Relaxed structures from a DFT study of N in place of O at the 180° domain wall on (110) in polar orthorhombic (Pca21) Hf0.5Zr0.5O2

They can include metastable forms and reference structures, such as a clean host or a free molecule. Learned potentials proposed many of the starting structures, and made any amorphous part.

The defect with the wall at one place (Hf36NO143Zr36, charge -1), relaxed in r2SCAN+rVV10:
216
Lattice="10.1258 0 0 5.0629 7.2776 0 0.0004 -2.2373 32.5797" pbc="T T T"
O 2.204 2.005 0.052
O 7.267 2.005 0.052
Zr 7.655 3.932 0.723
Zr 12.717 3.932 0.723
Zr 2.402 0.142 0.837
Zr 7.465 0.142 0.837
O 4.566 2.889 1.034
O 9.629 2.889 1.034
O 6.291 5.619 1.026
O 11.354 5.619 1.026
O 8.834 5.656 1.124
O 13.897 5.656 1.123
O 3.731 0.573 2.466
O 8.794 0.573 2.466
O 6.974 3.266 2.528
O 12.037 3.266 2.528
O 1.191 0.6 2.641
O 6.254 0.6 2.641
Hf 5.017 6.087 2.751
Hf 10.08 6.087 2.751
Hf 5.042 2.305 2.904
Hf 10.104 2.305 2.904
O 4.417 4.247 3.41
O 9.48 4.247 3.41
O 6.909 5.749 3.759
O 11.972 5.749 3.759
Zr 2.498 0.447 4.335
Zr 7.56 0.447 4.335
Zr 7.572 3.958 4.452
Zr 12.635 3.958 4.453
O 3.779 2.114 4.632
O 8.842 2.114 4.632
O 6.296 2.231 4.716
O 11.359 2.231 4.716
O 9.414 6.652 4.667
O 14.477 6.651 4.667
O 3.774 4.303 6.125
O 8.837 4.303 6.125
O 1.804 -0.166 6.163
O 6.867 -0.166 6.163
O 6.288 4.425 6.201
O 11.351 4.425 6.201
Hf 5.037 2.584 6.384
Hf 10.1 2.584 6.385
Hf 5.02 6.088 6.515
Hf 10.083 6.089 6.514
O 4.382 0.775 7.033
O 9.445 0.775 7.033
O 6.929 2.276 7.378
O 11.992 2.276 7.379
Zr 7.556 4.228 7.94
Zr 12.618 4.228 7.941
Zr 2.463 0.455 8.091
Zr 7.526 0.456 8.091
O 8.781 5.939 8.193
O 13.844 5.939 8.194
O 4.449 3.228 8.3
O 9.511 3.228 8.3
O 6.229 5.96 8.384
O 11.292 5.96 8.384
O 1.197 0.883 9.713
O 6.261 0.882 9.713
O 3.749 0.929 9.816
O 8.812 0.929 9.818
O 7.073 3.59 9.791
O 12.136 3.59 9.792
Hf 9.962 6.404 9.996
Hf 15.025 6.404 9.997
Hf 5.101 2.604 10.125
Hf 10.163 2.604 10.126
O 4.734 4.529 10.738
O 9.795 4.53 10.737
O 7.904 6.122 10.873
O 12.968 6.122 10.875
Zr 2.451 0.769 11.571
Zr 7.515 0.769 11.574
Zr 7.702 4.262 11.682
Zr 12.765 4.261 11.683
O 0.476 -0.269 11.862
O 5.54 -0.27 11.86
O 3.811 2.461 11.851
O 6.333 2.497 11.946
O 8.873 2.461 11.852
O 11.395 2.497 11.947
O 6.367 4.691 13.284
O 11.429 4.689 13.285
O 3.137 0.107 13.354
O 8.199 0.105 13.358
O 8.909 4.715 13.469
O 13.972 4.715 13.472
Hf 5.088 2.923 13.593
Hf 10.151 2.923 13.597
Hf 5.063 -0.856 13.743
Hf 10.124 -0.856 13.747
O 5.7 1.082 14.225
O 10.762 1.082 14.227
O 3.204 2.578 14.587
O 8.268 2.577 14.591
Zr 7.606 4.563 15.18
Zr 12.666 4.559 15.181
Zr 2.53 0.797 15.306
Zr 7.593 0.8 15.312
O 1.266 -1.044 15.457
O 6.329 -1.049 15.453
O 3.811 -0.92 15.54
O 5.759 3.483 15.486
O 10.82 3.477 15.491
O 8.874 -0.916 15.55
O 6.316 1.133 16.95
O 11.383 1.14 16.961
O 8.312 3.967 16.971
O 13.367 3.962 16.974
O 3.806 1.253 17.064
O 8.86 1.258 17.091
Hf 5.078 -0.593 17.223
Hf 10.131 -0.58 17.237
Hf 5.077 2.929 17.347
Hf 10.139 2.925 17.363
O 5.753 4.883 17.818
O 10.828 4.867 17.82
O 3.234 -0.901 18.24
O 8.291 -0.902 18.252
Zr 2.55 1.059 18.813
Zr 7.584 1.061 18.845
Zr 7.618 4.589 18.941
Zr 12.686 4.584 18.945
O 6.348 2.767 19.015
O 5.767 -0.053 19.114
O 10.84 -0.029 19.142
O 11.406 2.746 19.066
O 3.829 2.859 19.175
O 8.89 2.876 19.185
O 3.22 0.442 20.619
O 8.391 0.485 20.602
O 6.356 4.908 20.603
O 11.416 4.916 20.605
O 8.888 5.031 20.701
O 13.95 5.065 20.694
Hf 5.104 3.162 20.864
Hf 10.159 3.21 20.864
Hf 10.175 -0.567 20.998
Hf 5.109 -0.521 21.009
N 5.814 1.376 21.441
O 10.866 1.395 21.466
O 3.245 2.897 21.887
O 8.364 2.904 21.934
Zr 7.637 4.856 22.429
Zr 12.708 4.859 22.431
Zr 7.568 1.111 22.503
Zr 2.583 1.099 22.555
O 1.299 -0.737 22.72
O 6.355 -0.791 22.758
O 3.836 -0.636 22.834
O 8.904 -0.631 22.818
O 5.774 3.807 22.8
O 10.853 3.766 22.794
O 11.433 1.425 24.241
O 6.369 1.435 24.27
O 3.849 1.552 24.35
O 8.314 4.265 24.271
O 13.381 4.256 24.267
O 8.92 1.55 24.39
Hf 5.112 -0.279 24.482
Hf 10.152 -0.273 24.472
Hf 5.107 3.233 24.616
Hf 10.158 3.227 24.613
O 5.767 5.191 25.129
O 10.823 5.181 25.139
O 3.263 -0.588 25.545
O 8.317 -0.597 25.547
Zr 2.571 1.366 26.066
Zr 7.638 1.373 26.068
Zr 7.628 4.894 26.185
Zr 12.689 4.884 26.184
O 11.409 3.037 26.348
O 5.785 0.285 26.437
O 10.852 0.287 26.433
O 6.349 3.049 26.356
O 3.831 3.154 26.462
O 8.891 3.168 26.47
O 3.259 0.766 27.921
O 8.326 0.765 27.924
O 6.358 5.218 27.877
O 11.421 5.213 27.876
O 13.968 5.346 27.955
O 8.904 5.351 27.959
Hf 5.09 3.51 28.114
Hf 10.151 3.509 28.114
Hf 5.103 -0.262 28.25
Hf 10.166 -0.262 28.247
O 5.747 1.707 28.786
O 10.81 1.708 28.785
O 8.265 3.205 29.142
O 13.328 3.204 29.139
Zr 7.628 5.155 29.677
Zr 12.691 5.154 29.676
Zr 2.59 1.382 29.823
Zr 7.654 1.381 29.823
O 1.331 -0.414 29.945
O 6.394 -0.416 29.945
O 3.88 -0.395 30.145
O 8.944 -0.397 30.144
O 5.673 4.153 30.053
O 10.736 4.153 30.053
O 3.847 1.805 31.471
O 8.91 1.804 31.471
O 8.101 4.512 31.547
O 13.163 4.512 31.546
O 6.359 1.851 31.569
O 11.422 1.852 31.569
Hf 5.212 0.049 31.733
Hf 10.274 0.048 31.733
Hf 5.008 3.53 31.858
Hf 10.071 3.53 31.858
O 0.314 -1.825 32.496
O 5.377 -1.825 32.496

The defect with the wall at one place (Hf36NO143Zr36, charge -1), relaxed in r2SCAN+rVV10:
216
Lattice="10.1258 0 0 5.0629 7.2776 0 0.0004 -2.2373 32.5797" pbc="T T T"
O 2.269 2.01 0.029
O 7.331 2.009 0.03
Zr 7.721 3.934 0.73
Zr 12.785 3.935 0.727
Zr 2.471 0.149 0.838
Zr 7.534 0.149 0.838
O 4.633 2.896 1.018
O 9.695 2.895 1.016
O 6.363 5.626 1.008
O 11.425 5.626 1.007
O 8.903 5.662 1.101
O 13.966 5.662 1.103
O 3.806 0.579 2.44
O 8.87 0.576 2.441
O 7.037 3.27 2.513
O 12.099 3.272 2.51
O 1.264 0.602 2.625
O 6.327 0.603 2.628
Hf 10.148 6.088 2.749
Hf 5.085 6.088 2.752
Hf 5.111 2.309 2.903
Hf 10.173 2.309 2.899
O 4.474 4.247 3.383
O 9.536 4.247 3.38
O 6.968 5.743 3.747
O 12.032 5.743 3.743
Zr 7.633 0.446 4.337
Zr 2.567 0.451 4.336
Zr 7.643 3.966 4.468
Zr 12.706 3.963 4.462
O 3.845 2.121 4.612
O 8.907 2.117 4.608
O 9.477 6.648 4.642
O 14.541 6.642 4.647
O 6.362 2.25 4.706
O 11.425 2.245 4.696
O 6.932 -0.151 6.13
O 1.861 -0.146 6.127
O 3.854 4.304 6.117
O 8.92 4.298 6.105
O 6.376 4.423 6.246
O 11.43 4.418 6.22
Hf 5.105 2.585 6.393
Hf 10.159 2.572 6.379
Hf 5.097 6.09 6.519
Hf 10.159 6.094 6.503
O 4.42 0.77 6.974
O 9.471 0.754 6.976
O 6.945 2.263 7.408
O 12.003 2.263 7.395
Zr 7.652 4.226 8.001
Zr 12.686 4.224 7.969
Zr 2.555 0.477 8.097
Zr 7.614 0.472 8.101
O 8.888 5.932 8.17
O 13.956 5.911 8.221
O 4.397 3.136 8.298
O 9.47 3.112 8.27
O 6.346 6.041 8.341
O 11.407 6.024 8.33
O 3.818 0.795 9.759
O 8.884 0.803 9.76
O 6.846 3.65 9.757
O 12.017 3.607 9.775
O 1.286 0.918 9.856
O 6.35 0.952 9.85
Hf 10.133 6.327 10.02
Hf 5.078 6.374 10.02
Hf 5.062 2.598 10.154
Hf 10.127 2.643 10.165
N 9.423 4.54 10.598
O 4.371 4.559 10.622
O 11.992 6.062 11.042
O 6.873 6.068 11.09
Zr 2.537 0.743 11.585
Zr 7.592 0.745 11.587
Zr 7.669 4.276 11.659
Zr 12.654 4.264 11.711
O 9.447 -0.346 11.95
O 3.812 2.428 11.876
O 8.881 2.374 11.914
O 4.401 -0.306 11.956
O 6.332 2.534 11.974
O 11.401 2.528 11.989
O 6.919 0.144 13.423
O 1.86 0.152 13.426
O 8.868 4.599 13.426
O 13.93 4.59 13.397
O 6.317 4.714 13.546
O 11.388 4.717 13.505
Hf 5.085 2.892 13.627
Hf 10.125 2.885 13.637
Hf 5.067 -0.88 13.772
Hf 10.143 -0.886 13.769
O 4.408 1.078 14.284
O 9.477 1.068 14.295
O 6.92 2.568 14.703
O 11.973 2.577 14.7
Zr 7.599 4.538 15.224
Zr 12.666 4.53 15.222
Zr 2.546 0.781 15.341
Zr 7.61 0.771 15.339
O 3.825 -1.064 15.512
O 13.954 6.202 15.504
O 6.343 -0.959 15.618
O 1.284 -0.945 15.625
O 9.452 3.45 15.593
O 4.385 3.451 15.588
O 3.816 1.105 17.032
O 8.879 1.101 17.031
O 6.332 1.234 17.111
O 11.396 1.238 17.115
O 6.911 3.93 17.08
O 11.978 3.93 17.077
Hf 5.085 -0.603 17.27
Hf 10.149 -0.604 17.27
Hf 5.071 2.903 17.403
Hf 10.134 2.902 17.405
O 4.427 4.872 17.941
O 9.49 4.872 17.942
O 1.909 -0.908 18.297
O 6.972 -0.909 18.295
Zr 2.546 1.042 18.833
Zr 7.609 1.041 18.831
Zr 7.583 4.546 18.979
Zr 12.647 4.547 18.979
O 8.843 2.749 19.101
O 3.78 2.751 19.101
O 4.501 0.04 19.209
O 9.564 0.04 19.209
O 6.293 2.768 19.3
O 11.357 2.77 19.301
O 6.327 4.969 20.626
O 11.39 4.97 20.627
O 2.073 0.4 20.702
O 7.136 0.399 20.701
O 8.878 5.016 20.725
O 13.941 5.016 20.725
Hf 4.963 3.213 20.889
Hf 10.025 3.213 20.889
Hf 5.166 -0.583 21.014
Hf 10.229 -0.583 21.014
O 4.797 1.339 21.652
O 9.859 1.34 21.652
O 7.969 2.932 21.788
O 13.033 2.932 21.788
Zr 7.582 4.86 22.459
Zr 12.645 4.86 22.459
Zr 2.709 1.069 22.573
Zr 7.772 1.069 22.572
O 3.882 -0.731 22.761
O 8.945 -0.731 22.761
O 5.607 3.816 22.769
O 10.67 3.816 22.769
O 1.34 -0.694 22.859
O 6.403 -0.694 22.859
O 6.443 1.5 24.201
O 11.505 1.5 24.201
O 8.263 4.193 24.264
O 13.326 4.193 24.264
O 3.92 1.527 24.377
O 8.983 1.527 24.377
Hf 5.157 -0.264 24.486
Hf 10.22 -0.264 24.486
Hf 5.132 3.233 24.639
Hf 10.195 3.233 24.639
O 5.757 5.174 25.145
O 10.819 5.174 25.145
O 3.264 -0.601 25.494
O 8.327 -0.601 25.494
Zr 2.613 1.374 26.071
Zr 7.676 1.374 26.071
Zr 7.664 4.886 26.188
Zr 12.727 4.886 26.188
O 5.822 0.301 26.403
O 10.885 0.301 26.403
O 6.395 3.042 26.368
O 11.457 3.042 26.368
O 3.877 3.158 26.452
O 8.94 3.158 26.452
O 3.306 0.761 27.899
O 8.369 0.761 27.899
O 6.399 5.23 27.861
O 11.462 5.23 27.861
O 8.948 5.352 27.937
O 14.011 5.352 27.937
Hf 5.136 3.512 28.12
Hf 10.199 3.512 28.12
Hf 10.216 -0.261 28.25
Hf 5.153 -0.262 28.25
O 5.791 1.703 28.769
O 10.855 1.703 28.768
O 8.307 3.204 29.114
O 13.37 3.204 29.114
Zr 7.681 5.156 29.676
Zr 12.744 5.155 29.676
Zr 2.647 1.383 29.826
Zr 7.71 1.383 29.827
O 1.392 -0.411 29.928
O 6.455 -0.411 29.929
O 5.725 4.156 30.036
O 10.788 4.156 30.036
O 3.944 -0.39 30.12
O 9.007 -0.39 30.12
O 3.913 1.81 31.448
O 8.976 1.81 31.448
O 8.163 4.517 31.527
O 13.226 4.517 31.527
O 6.425 1.857 31.553
O 11.488 1.857 31.552
Hf 5.274 0.054 31.733
Hf 10.337 0.054 31.731
Hf 5.074 3.532 31.862
Hf 10.136 3.532 31.861
O 0.377 -1.82 32.473
O 5.44 -1.821 32.474

The defect with the wall at one place (Hf36NO143Zr36, charge -1), relaxed in r2SCAN+rVV10:
216
Lattice="10.1258 0 0 5.0629 7.2776 0 0.0004 -2.2373 32.5797" pbc="T T T"
O 2.202 2.005 0.048
O 7.264 2.005 0.048
Zr 7.653 3.932 0.727
Zr 12.716 3.932 0.727
Zr 2.401 0.143 0.84
Zr 7.463 0.143 0.84
O 4.564 2.889 1.031
O 9.627 2.889 1.031
O 6.291 5.62 1.022
O 11.354 5.62 1.022
O 8.834 5.657 1.119
O 13.897 5.657 1.119
O 3.731 0.572 2.462
O 8.794 0.572 2.462
O 6.97 3.265 2.524
O 12.033 3.265 2.524
O 1.19 0.599 2.637
O 6.253 0.599 2.638
Hf 5.016 6.085 2.754
Hf 10.078 6.085 2.754
Hf 5.039 2.304 2.906
Hf 10.102 2.304 2.906
O 4.413 4.245 3.403
O 9.476 4.245 3.403
O 6.908 5.747 3.754
O 11.971 5.748 3.754
Zr 2.496 0.445 4.339
Zr 7.559 0.445 4.339
Zr 7.57 3.957 4.457
Zr 12.632 3.957 4.456
O 3.775 2.114 4.629
O 8.838 2.114 4.629
O 6.293 2.231 4.712
O 11.355 2.23 4.712
O 9.413 6.65 4.664
O 14.476 6.651 4.664
O 3.774 4.303 6.12
O 8.837 4.302 6.121
O 1.802 -0.167 6.159
O 6.865 -0.166 6.16
O 6.288 4.424 6.199
O 11.35 4.425 6.198
Hf 5.036 2.583 6.387
Hf 10.099 2.583 6.389
Hf 5.018 6.087 6.517
Hf 10.081 6.087 6.518
O 4.379 0.774 7.027
O 9.442 0.774 7.028
O 6.927 2.275 7.375
O 11.992 2.275 7.372
Zr 7.555 4.226 7.944
Zr 12.616 4.226 7.943
Zr 2.462 0.455 8.095
Zr 7.523 0.454 8.095
O 8.778 5.938 8.191
O 13.841 5.939 8.189
O 4.446 3.228 8.296
O 9.511 3.228 8.299
O 6.226 5.961 8.38
O 11.288 5.96 8.381
O 1.195 0.884 9.708
O 6.258 0.881 9.711
O 3.747 0.927 9.813
O 8.808 0.929 9.815
O 7.072 3.591 9.79
O 12.133 3.59 9.787
Hf 9.96 6.403 10.002
Hf 15.022 6.404 9.998
Hf 5.099 2.603 10.126
Hf 10.16 2.603 10.131
O 4.731 4.529 10.729
O 9.797 4.529 10.739
O 7.905 6.122 10.873
O 12.966 6.121 10.87
Zr 2.45 0.769 11.575
Zr 7.512 0.766 11.577
Zr 7.701 4.262 11.691
Zr 12.762 4.261 11.685
O 3.806 2.461 11.84
O 0.478 -0.266 11.855
O 5.541 -0.275 11.862
O 6.33 2.492 11.938
O 8.87 2.46 11.852
O 11.392 2.499 11.944
O 6.361 4.687 13.274
O 11.427 4.691 13.289
O 3.146 0.11 13.353
O 8.201 0.103 13.357
O 8.9 4.717 13.482
O 13.971 4.714 13.46
Hf 5.088 2.914 13.59
Hf 10.145 2.924 13.602
Hf 10.126 -0.856 13.741
Hf 5.062 -0.859 13.754
O 5.705 1.074 14.224
O 10.758 1.087 14.222
O 3.203 2.579 14.572
O 8.261 2.577 14.582
Zr 7.585 4.558 15.202
Zr 12.672 4.556 15.175
Zr 2.539 0.801 15.308
Zr 7.606 0.798 15.311
O 1.276 -1.027 15.415
O 6.335 -1.047 15.462
O 5.76 3.455 15.464
O 10.831 3.474 15.491
O 3.816 -0.917 15.559
O 8.881 -0.933 15.55
O 6.342 1.139 16.974
O 11.408 1.132 16.973
O 13.331 3.923 16.978
O 8.375 3.966 16.959
O 3.815 1.242 17.063
O 8.878 1.277 17.057
Hf 5.089 -0.576 17.233
Hf 10.16 -0.623 17.234
Hf 10.166 2.924 17.361
Hf 5.101 2.969 17.373
N 5.792 4.86 17.819
O 10.849 4.879 17.836
O 3.286 -0.886 18.299
O 8.293 -0.891 18.252
Zr 2.567 1.069 18.795
Zr 7.638 1.072 18.797
Zr 7.556 4.6 18.867
Zr 12.7 4.588 18.918
O 6.348 2.696 19.125
O 11.416 2.752 19.086
O 5.78 -0.021 19.16
O 10.827 0.021 19.167
O 3.828 2.852 19.195
O 8.898 2.86 19.179
O 3.244 0.476 20.638
O 8.311 0.468 20.634
O 6.36 4.926 20.632
O 11.424 4.916 20.601
O 13.968 5.04 20.716
Hf 5.107 3.21 20.845
Hf 10.147 3.217 20.835
O 8.913 5.039 20.759
Hf 5.086 -0.56 20.978
Hf 10.161 -0.553 20.982
O 5.758 1.392 21.505
O 10.827 1.402 21.495
O 3.265 2.896 21.912
O 8.319 2.888 21.915
Zr 7.63 4.864 22.432
Zr 12.689 4.857 22.429
Zr 2.557 1.11 22.554
Zr 7.619 1.1 22.552
O 6.341 -0.75 22.712
O 1.281 -0.738 22.72
O 3.823 -0.609 22.842
O 8.89 -0.622 22.834
O 5.784 3.766 22.796
O 10.851 3.767 22.791
O 6.356 1.423 24.251
O 11.418 1.428 24.253
O 8.322 4.267 24.27
O 13.381 4.268 24.267
O 3.836 1.556 24.36
O 8.9 1.552 24.356
Hf 5.093 -0.279 24.479
Hf 10.158 -0.279 24.48
Hf 5.094 3.231 24.613
Hf 10.158 3.232 24.61
O 5.77 5.187 25.118
O 10.832 5.187 25.118
O 3.254 -0.589 25.548
O 8.317 -0.591 25.546
Zr 2.564 1.368 26.074
Zr 7.628 1.367 26.073
Zr 7.627 4.886 26.187
Zr 12.688 4.887 26.187
O 6.344 3.045 26.345
O 11.406 3.046 26.346
O 5.778 0.288 26.433
O 10.841 0.287 26.432
O 3.826 3.159 26.462
O 8.89 3.156 26.462
O 3.257 0.766 27.921
O 8.319 0.765 27.92
O 6.352 5.216 27.87
O 11.414 5.216 27.87
O 8.899 5.348 27.954
O 13.962 5.348 27.954
Hf 5.084 3.508 28.117
Hf 10.147 3.508 28.117
Hf 5.098 -0.263 28.252
Hf 10.161 -0.264 28.252
O 5.744 1.707 28.78
O 10.808 1.707 28.78
O 8.26 3.203 29.134
O 13.323 3.204 29.135
Zr 7.624 5.153 29.679
Zr 12.686 5.153 29.679
Zr 2.587 1.381 29.828
Zr 7.65 1.381 29.827
O 1.329 -0.415 29.941
O 6.392 -0.415 29.942
O 5.668 4.153 30.049
O 10.732 4.153 30.049
O 3.879 -0.395 30.141
O 8.942 -0.395 30.14
O 3.846 1.806 31.467
O 8.909 1.806 31.467
O 8.098 4.513 31.542
O 13.161 4.513 31.542
O 6.358 1.852 31.566
O 11.42 1.852 31.566
Hf 5.21 0.049 31.736
Hf 10.273 0.049 31.736
Hf 5.007 3.53 31.861
Hf 10.07 3.53 31.861
O 0.313 -1.825 32.491
O 5.375 -1.825 32.491

The defect with the wall at one place (Hf36NO143Zr36, charge -1), relaxed in r2SCAN+rVV10:
216
Lattice="10.1258 0 0 5.0629 7.2776 0 0.0004 -2.2373 32.5797" pbc="T T T"
O 2.204 2.006 0.048
O 7.267 2.006 0.048
Zr 7.655 3.932 0.728
Zr 12.718 3.932 0.728
Zr 2.404 0.143 0.839
Zr 7.466 0.143 0.839
O 4.569 2.891 1.031
O 9.631 2.891 1.031
O 6.294 5.62 1.022
O 11.357 5.62 1.022
O 8.835 5.657 1.118
O 13.898 5.657 1.118
O 3.737 0.574 2.456
O 8.8 0.574 2.456
O 6.974 3.266 2.527
O 12.037 3.265 2.527
O 1.194 0.6 2.639
O 6.257 0.6 2.64
Hf 5.018 6.086 2.752
Hf 10.081 6.086 2.752
Hf 5.044 2.307 2.905
Hf 10.107 2.307 2.905
O 4.411 4.246 3.403
O 9.474 4.246 3.404
O 6.903 5.742 3.757
O 11.966 5.742 3.757
Zr 2.501 0.448 4.336
Zr 7.564 0.448 4.336
Zr 7.574 3.962 4.462
Zr 12.637 3.962 4.462
O 3.778 2.117 4.627
O 8.841 2.117 4.627
O 6.294 2.243 4.719
O 11.357 2.243 4.719
O 9.411 6.644 4.658
O 14.475 6.644 4.657
O 1.804 -0.154 6.139
O 6.867 -0.154 6.139
O 3.776 4.302 6.13
O 8.839 4.301 6.131
O 6.293 4.417 6.236
O 11.356 4.418 6.235
Hf 5.029 2.583 6.388
Hf 10.092 2.583 6.389
Hf 5.025 6.091 6.515
Hf 10.088 6.091 6.516
O 4.355 0.764 6.993
O 9.418 0.764 6.994
O 6.877 2.268 7.417
O 11.943 2.269 7.414
Zr 7.556 4.227 7.98
Zr 12.618 4.228 7.978
Zr 2.491 0.468 8.093
Zr 7.553 0.468 8.094
O 8.83 5.909 8.228
O 13.892 5.911 8.227
O 4.345 3.152 8.309
O 9.409 3.153 8.312
O 6.281 6.023 8.331
O 11.344 6.023 8.333
O 3.77 0.802 9.742
O 8.829 0.807 9.745
O 1.218 0.938 9.829
O 6.282 0.935 9.832
O 6.856 3.631 9.799
O 11.914 3.631 9.795
Hf 5.032 6.37 10.02
Hf 10.095 6.368 10.024
Hf 5.016 2.598 10.151
Hf 10.073 2.597 10.159
O 4.363 4.567 10.649
O 9.428 4.567 10.658
O 6.918 6.063 11.001
O 11.982 6.064 11.004
Zr 2.487 0.738 11.576
Zr 7.55 0.736 11.583
Zr 7.518 4.246 11.741
Zr 12.579 4.242 11.732
O 3.707 2.45 11.809
O 8.769 2.453 11.826
O 4.445 -0.264 11.929
O 9.507 -0.255 11.921
O 6.222 2.471 12.015
O 11.281 2.477 12.017
O 6.25 4.672 13.344
O 11.314 4.674 13.348
O 2.008 0.112 13.41
O 7.069 0.105 13.425
O 13.867 4.721 13.438
O 8.796 4.722 13.467
Hf 4.889 2.911 13.629
Hf 9.948 2.922 13.646
Hf 5.088 -0.889 13.772
Hf 10.159 -0.883 13.758
O 4.718 1.031 14.358
O 9.78 1.04 14.356
O 2.847 2.636 14.492
O 7.907 2.641 14.521
Zr 12.577 4.552 15.205
Zr 2.649 0.775 15.32
Zr 7.717 0.772 15.327
Zr 7.481 4.554 15.251
O 1.267 -0.959 15.537
O 3.806 -1.033 15.504
O 8.875 -1.04 15.486
O 5.536 3.482 15.472
O 10.631 3.501 15.497
O 6.332 -0.99 15.577
O 6.387 1.199 16.939
O 11.455 1.194 16.939
O 8.284 3.89 16.98
O 13.239 3.862 16.994
O 3.855 1.211 17.094
O 8.922 1.242 17.094
Hf 5.103 -0.561 17.238
Hf 10.171 -0.612 17.236
Hf 10.156 2.924 17.391
Hf 5.083 2.964 17.401
N 5.749 4.855 17.852
O 10.798 4.871 17.87
O 8.259 -0.9 18.22
O 3.256 -0.898 18.269
Zr 2.562 1.072 18.794
Zr 7.636 1.076 18.797
Zr 7.543 4.596 18.871
Zr 12.686 4.587 18.92
O 5.771 -0.009 19.147
O 11.412 2.747 19.121
O 10.82 0.033 19.153
O 6.344 2.69 19.154
O 3.82 2.846 19.204
O 8.891 2.854 19.194
O 3.233 0.466 20.634
O 8.301 0.458 20.631
O 6.352 4.933 20.639
O 11.417 4.927 20.607
O 13.962 5.04 20.715
Hf 10.145 3.219 20.842
O 8.906 5.038 20.756
Hf 5.102 3.212 20.851
Hf 5.083 -0.56 20.979
Hf 10.158 -0.553 20.981
O 5.747 1.386 21.511
O 10.816 1.396 21.501
O 3.256 2.895 21.913
O 8.311 2.886 21.917
Zr 7.627 4.864 22.433
Zr 12.687 4.857 22.43
Zr 2.553 1.107 22.554
Zr 7.615 1.098 22.552
O 6.338 -0.751 22.716
O 1.279 -0.739 22.723
O 3.823 -0.611 22.838
O 8.89 -0.624 22.83
O 5.78 3.764 22.798
O 10.847 3.767 22.793
O 6.355 1.422 24.252
O 11.417 1.427 24.253
O 8.32 4.266 24.271
O 13.379 4.268 24.267
O 3.835 1.554 24.36
O 8.899 1.55 24.356
Hf 5.092 -0.28 24.48
Hf 10.156 -0.28 24.48
Hf 5.092 3.23 24.616
Hf 10.156 3.231 24.613
O 5.767 5.186 25.12
O 10.83 5.186 25.12
O 3.251 -0.59 25.547
O 8.314 -0.591 25.544
Zr 2.563 1.367 26.075
Zr 7.627 1.366 26.073
Zr 7.625 4.885 26.187
Zr 12.687 4.886 26.187
O 6.343 3.044 26.347
O 11.405 3.045 26.346
O 5.777 0.287 26.433
O 10.839 0.287 26.432
O 3.825 3.158 26.463
O 8.889 3.154 26.462
O 3.256 0.765 27.921
O 8.318 0.764 27.92
O 6.351 5.216 27.871
O 11.414 5.216 27.871
O 8.899 5.347 27.953
O 13.962 5.348 27.953
Hf 5.083 3.508 28.118
Hf 10.147 3.508 28.117
Hf 5.098 -0.264 28.252
Hf 10.161 -0.264 28.252
O 5.744 1.706 28.781
O 10.807 1.706 28.78
O 8.26 3.203 29.134
O 13.323 3.203 29.134
Zr 7.624 5.153 29.678
Zr 12.687 5.153 29.679
Zr 2.588 1.381 29.828
Zr 7.651 1.381 29.828
O 1.33 -0.415 29.942
O 6.393 -0.415 29.942
O 5.669 4.152 30.049
O 10.732 4.152 30.049
O 3.88 -0.395 30.14
O 8.943 -0.395 30.14
O 3.848 1.805 31.466
O 8.911 1.805 31.466
O 8.1 4.513 31.542
O 13.163 4.513 31.542
O 6.359 1.852 31.566
O 11.422 1.852 31.566
Hf 5.211 0.049 31.736
Hf 10.274 0.049 31.736
Hf 5.009 3.529 31.861
Hf 10.071 3.529 31.861
O 0.315 -1.825 32.49
O 5.378 -1.825 32.49
